Relaxed structures: Pm-3m Sc3InN(100) on P4/mmm TlAlF4(001)

5 cells of Sc3InN(100) on 8 of TlAlF4(001), with [02-1] along [110]; the film is strained by +2.9% and +2.9% in the plane and −1.7% along its normal. The learned potential PET-MAD placed the film on the substrate, for up to three pairs of terminations. DFT then relaxed up to 6 Å on each side of the interface, with the rest of the substrate held and the rest of the film rigid, and the same atoms of each slab alone.

The interface (24 Al, 96 F, 15 In, 15 N, 45 Sc and 24 Tl atoms), relaxed in r2SCAN+rVV10:
219
Lattice="7.2459 7.2459 0 -7.2459 7.2459 0 0 0 44.8" pbc="T T F"
Tl -3.619 3.625 6.771
Tl -7.242 7.248 6.771
Tl 0.004 7.248 6.771
Tl -3.619 10.871 6.771
F 1.804 1.823 7.661
F -1.819 5.446 7.661
F 1.816 5.413 7.662
F 5.427 5.446 7.661
F -1.807 9.037 7.662
F 5.439 9.037 7.662
F 1.804 9.069 7.661
F 1.816 12.659 7.662
F 0.002 1.495 9.435
Al -1.81 1.812 9.426
F -1.52 3.623 9.425
F -3.621 5.118 9.435
F 3.625 5.118 9.435
Al -5.433 5.435 9.426
Al -1.81 5.435 9.426
Al 1.813 5.435 9.426
F 0.002 5.756 9.417
F -5.143 7.246 9.425
F 2.103 7.246 9.425
F 0.002 8.741 9.435
Al -5.433 9.058 9.426
Al -1.81 9.058 9.426
Al 1.813 9.058 9.426
F -3.621 9.379 9.417
F 3.625 9.379 9.417
F -1.52 10.869 9.425
Al -1.81 12.681 9.426
F 0.002 13.002 9.417
F 1.514 3.623 9.46
F -2.109 7.246 9.46
F 5.137 7.246 9.46
F 1.514 10.869 9.46
F -1.814 1.827 11.193
F -1.799 5.423 11.192
F -5.437 5.45 11.193
F 1.809 5.45 11.193
F -5.422 9.046 11.192
F 1.824 9.046 11.192
F -1.814 9.073 11.193
F -1.799 12.669 11.192
Tl 0 0 12.562
Tl -3.623 3.623 12.562
Tl 0 3.623 12.562
Tl 3.623 3.623 12.562
Tl -3.623 7.246 12.562
Tl 0 7.246 12.562
Tl 3.623 7.246 12.562
Tl 0 10.869 12.562
F -1.812 1.812 13.921
F 1.812 1.812 13.921
F -5.434 5.434 13.921
F -1.812 5.434 13.921
F 1.812 5.434 13.921
F 5.434 5.434 13.921
F -1.812 9.057 13.921
F 1.812 9.057 13.921
Al -1.812 1.812 15.694
F 0 1.812 15.694
Al 1.812 1.812 15.694
F -1.812 3.623 15.694
F 1.812 3.623 15.694
Al -5.434 5.434 15.694
F -3.623 5.434 15.694
Al -1.812 5.434 15.694
F 0 5.434 15.694
Al 1.812 5.434 15.694
F 3.623 5.434 15.694
Al 5.434 5.434 15.694
F -5.434 7.246 15.694
F -1.811 7.246 15.694
F 1.811 7.246 15.694
F 5.434 7.246 15.694
F -3.623 9.057 15.694
Al -1.812 9.057 15.694
F 0 9.057 15.694
Al 1.812 9.057 15.694
F 3.623 9.057 15.694
F -1.812 10.869 15.694
F 1.811 10.869 15.694
F 0 12.68 15.694
F -1.812 1.812 17.466
F 1.812 1.812 17.466
F -5.434 5.434 17.466
F -1.812 5.434 17.466
F 1.812 5.434 17.466
F 5.434 5.434 17.466
F -1.812 9.057 17.466
F 1.812 9.057 17.466
Tl 0 0 18.825
Tl -3.623 3.623 18.825
Tl 0 3.623 18.825
Tl 3.623 3.623 18.825
Tl -3.623 7.246 18.825
Tl 0 7.246 18.825
Tl 3.623 7.246 18.825
Tl 0 10.869 18.825
F 1.777 1.784 20.139
F 1.76 5.45 20.139
F 5.469 5.476 20.131
F -1.772 9.027 20.138
F 5.37 9.098 20.248
F 1.866 12.618 20.249
F -1.862 5.386 20.251
F 1.859 9.114 20.253
F 2.102 3.637 21.843
F 3.627 5.757 21.834
F -3.638 8.744 21.844
F -2.109 10.867 21.812
Al 1.809 1.821 21.903
F 0.003 2.133 21.937
Al 1.813 5.443 21.903
Al 5.426 5.437 21.894
F 1.525 7.248 21.893
F 5.713 7.245 21.95
F -5.726 7.258 21.94
F -1.541 7.257 21.913
Al -1.822 9.062 21.902
F -0.014 12.373 21.923
Al -1.812 1.817 22.014
F 0.006 5.151 21.969
Al -1.813 5.444 22.017
Al 1.801 9.061 22.02
F -0.017 9.368 21.976
Al 1.802 12.687 22.013
F -2.083 3.637 22.086
F -3.637 5.737 22.078
F 3.626 8.765 22.074
F 2.072 10.869 22.098
F 1.841 1.916 23.665
F 1.927 5.442 23.666
F -1.934 9.083 23.664
F -1.849 12.582 23.658
F -1.687 1.774 23.779
F -1.78 5.562 23.784
F 1.761 8.943 23.784
F 1.676 12.743 23.777
Tl 0.059 3.519 24.528
Tl 3.507 7.187 24.545
Tl -3.521 7.327 24.543
Tl -0.071 11.005 24.538
Sc 3.594 3.669 27.229
Sc -0.76 5.143 27.188
Sc -5.13 6.56 27.191
Sc 5.069 8.019 27.19
Sc 0.7 9.435 27.191
In -3.654 3.668 27.298
In 0.724 2.182 27.405
In 2.106 6.537 27.402
In -2.167 8.046 27.402
In -0.785 12.399 27.396
Sc -1.486 2.947 29.342
Sc -2.933 5.835 29.342
Sc 2.871 8.745 29.341
Sc 1.424 11.634 29.342
Sc -0.03 0.044 29.38
N 3.593 3.668 29.375
Sc 1.414 4.386 29.37
N -0.761 5.117 29.358
Sc 4.311 5.846 29.371
N -5.103 6.56 29.359
Sc -0.031 7.29 29.38
N 5.042 8.021 29.359
Sc -4.37 8.735 29.369
N 0.7 9.465 29.36
Sc -1.474 10.197 29.37
In 0.693 2.217 31.584
In -3.654 3.668 31.575
Sc 3.592 3.668 31.563
Sc -0.765 5.112 31.557
Sc -5.098 6.556 31.557
In 2.142 6.567 31.584
In -2.203 8.015 31.584
Sc 5.036 8.025 31.557
Sc 0.703 9.47 31.557
In -0.754 12.364 31.584
Sc -0.031 0.046 33.758
Sc -1.479 2.943 33.757
N 3.592 3.668 33.758
Sc 1.418 4.394 33.758
N -0.755 5.117 33.758
Sc -2.93 5.843 33.758
Sc 4.317 5.841 33.757
N -5.103 6.566 33.758
Sc -0.03 7.29 33.757
N 5.041 8.015 33.758
Sc -4.378 8.739 33.757
Sc 2.867 8.742 33.758
N 0.694 9.465 33.758
Sc -1.48 10.191 33.758
Sc 1.419 11.638 33.757
Sc 3.593 3.668 35.93
Sc -0.754 5.117 35.93
Sc -5.102 6.566 35.93
Sc 5.042 8.015 35.93
Sc 0.695 9.464 35.93
In 0.697 2.218 35.961
In -3.651 3.667 35.961
In 2.146 6.565 35.961
In -2.202 8.014 35.961
In -0.752 12.362 35.961
Sc -0.035 0.038 38.142
Sc -1.482 2.935 38.14
N 3.592 3.66 38.081
Sc 1.415 4.386 38.142
N -0.755 5.109 38.081
Sc -2.933 5.835 38.142
Sc 4.315 5.833 38.14
N -5.103 6.558 38.081
Sc -0.033 7.282 38.14
N 5.041 8.008 38.081
Sc -4.38 8.732 38.14
Sc 2.864 8.734 38.142
N 0.694 9.457 38.081
Sc -1.484 10.183 38.142
Sc 1.417 11.63 38.14

The strained slab of Pm-3m Sc3InN(100) alone (15 In, 15 N and 45 Sc atoms), relaxed in r2SCAN+rVV10:
75
Lattice="7.2459 7.2459 0 -7.2459 7.2459 0 0 0 24" pbc="T T F"
Sc 3.582 3.682 6.511
Sc -0.765 5.132 6.511
Sc -5.113 6.581 6.511
Sc 5.032 8.03 6.511
Sc 0.684 9.479 6.511
In 0.684 2.233 6.629
In -3.663 3.683 6.629
In 2.133 6.581 6.629
In -2.214 8.03 6.629
In -0.765 12.378 6.629
Sc -0.041 0.06 8.639
Sc -1.49 2.958 8.639
Sc 1.408 4.407 8.639
Sc -2.939 5.857 8.639
Sc 4.307 5.856 8.639
Sc -0.041 7.306 8.639
Sc -4.388 8.755 8.639
Sc 2.858 8.755 8.639
Sc -1.49 10.204 8.639
Sc 1.409 11.653 8.639
N 3.582 3.683 8.65
N -0.765 5.132 8.65
N -5.113 6.582 8.65
N 5.032 8.031 8.65
N 0.684 9.48 8.65
Sc 3.583 3.684 10.845
Sc -0.765 5.133 10.845
Sc -5.113 6.582 10.845
Sc 5.032 8.031 10.845
Sc 0.684 9.48 10.845
In 0.684 2.234 10.867
In -3.664 3.683 10.867
In 2.133 6.582 10.867
In -2.214 8.031 10.867
In -0.765 12.378 10.867
Sc -0.041 0.062 13.044
Sc -1.489 2.958 13.043
N 3.582 3.684 13.043
Sc 1.408 4.41 13.044
N -0.765 5.133 13.043
Sc -2.939 5.859 13.044
Sc 4.308 5.857 13.043
N -5.113 6.582 13.043
Sc -0.04 7.306 13.043
N 5.032 8.031 13.043
Sc -4.387 8.755 13.043
Sc 2.857 8.758 13.044
N 0.684 9.481 13.043
Sc -1.49 10.207 13.044
Sc 1.409 11.654 13.043
In 0.687 2.234 15.247
In -3.66 3.683 15.247
Sc 3.583 3.683 15.215
Sc -0.764 5.133 15.215
Sc -5.112 6.582 15.215
In 2.136 6.581 15.247
In -2.211 8.03 15.247
Sc 5.033 8.031 15.215
Sc 0.685 9.48 15.215
In -0.762 12.378 15.247
Sc -0.044 0.054 17.428
Sc -1.492 2.951 17.426
N 3.582 3.676 17.367
Sc 1.405 4.402 17.428
N -0.765 5.125 17.367
Sc 4.305 5.849 17.426
Sc -2.943 5.851 17.428
N -5.113 6.574 17.367
Sc -0.042 7.298 17.426
N 5.032 8.024 17.367
Sc -4.39 8.747 17.426
Sc 2.854 8.749 17.428
N 0.684 9.473 17.367
Sc -1.494 10.199 17.428
Sc 1.407 11.646 17.426

The interface (24 Al, 96 F, 15 In, 15 N, 45 Sc and 24 Tl atoms), relaxed in r2SCAN+rVV10:
219
Lattice="7.2459 7.2459 0 -7.2459 7.2459 0 0 0 44.8" pbc="T T F"
Tl -3.619 3.625 6.691
Tl -7.242 7.248 6.691
Tl 0.004 7.248 6.691
Tl -3.619 10.871 6.691
F 1.804 1.823 7.58
F -1.819 5.446 7.58
F 1.816 5.413 7.581
F 5.427 5.446 7.58
F -1.807 9.037 7.581
F 5.439 9.037 7.581
F 1.804 9.069 7.58
F 1.816 12.659 7.581
Al -1.81 1.812 9.345
F -1.52 3.623 9.344
Al -5.433 5.435 9.345
Al -1.81 5.435 9.345
Al 1.813 5.435 9.345
F 0.002 5.756 9.337
F -5.143 7.246 9.344
F 2.103 7.246 9.344
Al -5.433 9.058 9.345
Al -1.81 9.058 9.345
Al 1.813 9.058 9.345
F -3.621 9.379 9.337
F 3.625 9.379 9.337
F -1.52 10.869 9.344
Al -1.81 12.681 9.345
F 0.002 13.002 9.337
F 0.002 1.495 9.354
F 1.514 3.623 9.379
F -3.621 5.118 9.354
F 3.625 5.118 9.354
F -2.109 7.246 9.379
F 5.137 7.246 9.379
F 0.002 8.741 9.354
F 1.514 10.869 9.379
F -1.814 1.827 11.112
F -1.799 5.423 11.111
F -5.437 5.45 11.112
F 1.809 5.45 11.112
F -5.422 9.046 11.111
F 1.824 9.046 11.111
F -1.814 9.073 11.112
F -1.799 12.669 11.111
Tl 0 0 12.482
Tl -3.623 3.623 12.482
Tl 0 3.623 12.482
Tl 3.623 3.623 12.482
Tl -3.623 7.246 12.482
Tl 0 7.246 12.482
Tl 3.623 7.246 12.482
Tl 0 10.869 12.482
F -1.812 1.812 13.841
F 1.812 1.812 13.841
F -5.434 5.434 13.841
F -1.812 5.434 13.841
F 1.812 5.434 13.841
F 5.434 5.434 13.841
F -1.812 9.057 13.841
F 1.812 9.057 13.841
Al -1.812 1.812 15.613
F 0 1.812 15.613
Al 1.812 1.812 15.613
F -1.812 3.623 15.613
F 1.812 3.623 15.613
Al -5.434 5.434 15.613
F -3.623 5.434 15.613
Al -1.812 5.434 15.613
F 0 5.434 15.613
Al 1.812 5.434 15.613
F 3.623 5.434 15.613
Al 5.434 5.434 15.613
F -5.434 7.246 15.613
F -1.811 7.246 15.613
F 1.811 7.246 15.613
F 5.434 7.246 15.613
F -3.623 9.057 15.613
Al -1.812 9.057 15.613
F 0 9.057 15.613
Al 1.812 9.057 15.613
F 3.623 9.057 15.613
F -1.812 10.869 15.613
F 1.811 10.869 15.613
F 0 12.68 15.613
F -1.812 1.812 17.385
F 1.812 1.812 17.385
F -5.434 5.434 17.385
F -1.812 5.434 17.385
F 1.812 5.434 17.385
F 5.434 5.434 17.385
F -1.812 9.057 17.385
F 1.812 9.057 17.385
Tl 0 0 18.744
Tl -3.623 3.623 18.744
Tl 0 3.623 18.744
Tl 3.623 3.623 18.744
Tl -3.623 7.246 18.744
Tl 0 7.246 18.744
Tl 3.623 7.246 18.744
Tl 0 10.869 18.744
F -1.816 1.825 20.119
F 1.812 1.825 20.111
F -5.4 5.439 20.093
F -1.816 5.447 20.122
F 1.787 5.429 20.095
F 5.43 5.449 20.074
F -1.812 9.021 20.119
F 1.806 9.049 20.136
Al 5.427 5.434 21.837
F 3.619 5.761 21.809
F -5.726 7.255 21.839
F 5.729 7.252 21.837
F -2.111 10.861 21.836
F -0.013 12.358 21.823
Al -1.81 1.81 21.883
F 0.005 2.125 21.876
F -2.097 3.618 21.873
F 2.104 3.615 21.855
F -0.005 5.128 21.867
Al -1.818 5.431 21.885
Al 1.807 5.432 21.86
F -3.631 5.741 21.863
F -1.538 7.244 21.889
F 1.52 7.249 21.866
F -3.623 8.738 21.886
F 3.631 8.732 21.911
Al -5.432 9.059 21.876
Al -1.808 9.057 21.885
Al 1.816 9.057 21.903
F 0.002 9.378 21.909
F 2.103 10.868 21.895
Al 1.804 12.683 21.86
F -1.825 5.42 23.641
F 1.864 5.408 23.609
F -1.819 12.666 23.583
F 1.765 12.711 23.61
F -1.778 1.813 23.654
F 1.817 1.816 23.656
F 1.801 9.046 23.67
F -1.846 9.06 23.659
Tl -0.02 3.6 24.442
Tl -3.604 7.269 24.44
Tl 3.595 7.171 24.458
Tl 0.037 10.938 24.459
Sc 1.787 1.81 27.32
Sc -2.563 3.268 27.314
Sc 0.344 4.708 27.347
Sc -4.016 6.158 27.347
Sc -1.108 7.599 27.315
Sc 6.139 7.608 27.318
Sc 1.788 9.056 27.289
Sc -2.565 10.505 27.317
N 2.517 3.97 27.406
N -1.836 5.433 27.41
Sc 3.228 6.155 27.358
N -6.187 6.895 27.405
N 3.969 8.364 27.424
N -0.395 9.748 27.423
Sc 0.347 11.957 27.359
In -0.387 2.534 29.539
In 5.41 5.433 29.535
In 1.065 6.886 29.538
In -3.284 8.332 29.539
In 2.51 11.226 29.538
Sc 2.514 3.977 29.565
Sc -1.836 5.433 29.563
Sc -6.186 6.889 29.565
Sc 3.959 8.342 29.563
Sc -0.385 9.77 29.563
Sc 1.788 1.809 31.754
Sc -2.56 3.258 31.754
N 2.512 3.984 31.755
Sc 0.338 4.71 31.755
N -1.836 5.433 31.755
Sc -4.01 6.159 31.755
Sc 3.237 6.157 31.754
N -6.183 6.882 31.755
Sc -1.11 7.606 31.754
Sc 6.135 7.608 31.755
N 3.961 8.331 31.755
Sc 1.787 9.057 31.755
N -0.387 9.78 31.755
Sc -2.561 10.506 31.755
Sc 0.339 11.953 31.754
In -0.385 2.534 33.89
Sc 2.513 3.983 33.93
Sc -1.834 5.433 33.93
In 5.411 5.432 33.89
Sc -6.182 6.882 33.93
In 1.064 6.881 33.89
In -3.284 8.33 33.89
Sc 3.962 8.331 33.93
Sc -0.385 9.78 33.93
In 2.513 11.229 33.89
Sc 1.789 1.806 36.103
Sc -2.559 3.255 36.103
N 2.512 3.977 36.105
Sc 0.339 4.706 36.103
N -1.836 5.426 36.105
Sc -4.009 6.155 36.103
Sc 3.238 6.154 36.103
N -6.184 6.875 36.105
Sc -1.109 7.603 36.103
Sc 6.135 7.604 36.103
N 3.961 8.324 36.105
Sc 1.788 9.053 36.103
N -0.387 9.774 36.105
Sc -2.56 10.502 36.103
Sc 0.34 11.95 36.103
In -0.388 2.532 38.121
In 5.409 5.431 38.121
In 1.061 6.88 38.121
In -3.287 8.329 38.121
In 2.51 11.227 38.121
Sc 2.512 3.98 38.225
Sc -1.836 5.429 38.225
Sc -6.183 6.878 38.225
Sc 3.961 8.327 38.225
Sc -0.386 9.776 38.225

The strained slab of Pm-3m Sc3InN(100) alone (15 In, 15 N and 45 Sc atoms), relaxed in r2SCAN+rVV10:
75
Lattice="7.2459 7.2459 0 -7.2459 7.2459 0 0 0 24" pbc="T T F"
Sc 1.784 1.81 6.53
Sc -2.563 3.26 6.531
Sc 0.334 4.708 6.53
Sc -4.013 6.157 6.531
Sc 3.234 6.158 6.531
Sc -1.113 7.609 6.531
Sc 6.129 7.607 6.531
Sc 1.784 9.055 6.53
Sc -2.565 10.505 6.53
Sc 0.336 11.955 6.53
N 2.51 3.981 6.603
N -1.838 5.429 6.603
N -6.186 6.879 6.603
N 3.959 8.328 6.602
N -0.389 9.777 6.603
In -0.389 2.534 8.743
In 5.407 5.432 8.743
In 1.06 6.881 8.743
In -3.288 8.331 8.743
In 2.509 11.229 8.743
Sc 2.508 3.984 8.765
Sc -1.839 5.434 8.765
Sc -6.186 6.882 8.765
Sc 3.958 8.332 8.765
Sc -0.389 9.781 8.765
Sc 1.785 1.81 10.957
Sc -2.562 3.259 10.957
N 2.509 3.984 10.958
Sc 0.335 4.71 10.958
N -1.839 5.433 10.958
Sc -4.013 6.16 10.958
Sc 3.234 6.157 10.957
N -6.186 6.883 10.958
Sc -1.113 7.606 10.957
Sc 6.132 7.609 10.958
N 3.958 8.332 10.958
Sc 1.784 9.058 10.958
N -0.389 9.781 10.958
Sc -2.563 10.507 10.958
Sc 0.336 11.954 10.957
In -0.388 2.534 13.093
Sc 2.51 3.984 13.133
Sc -1.837 5.433 13.133
In 5.409 5.433 13.093
Sc -6.185 6.882 13.133
In 1.061 6.882 13.093
In -3.287 8.331 13.093
Sc 3.96 8.332 13.133
Sc -0.388 9.781 13.133
In 2.51 11.229 13.093
Sc 1.786 1.807 15.306
Sc -2.562 3.256 15.306
N 2.509 3.977 15.308
Sc 0.336 4.706 15.306
N -1.839 5.426 15.308
Sc -4.012 6.155 15.306
Sc 3.235 6.154 15.306
N -6.186 6.876 15.308
Sc -1.112 7.604 15.306
Sc 6.133 7.605 15.306
N 3.958 8.325 15.308
Sc 1.785 9.054 15.306
N -0.39 9.774 15.308
Sc -2.562 10.503 15.306
Sc 0.337 11.951 15.306
In -0.391 2.533 17.324
In 5.406 5.431 17.324
In 1.058 6.88 17.324
In -3.289 8.33 17.324
In 2.507 11.228 17.324
Sc 2.509 3.98 17.428
Sc -1.838 5.429 17.428
Sc -6.186 6.879 17.428
Sc 3.958 8.328 17.428
Sc -0.389 9.777 17.428
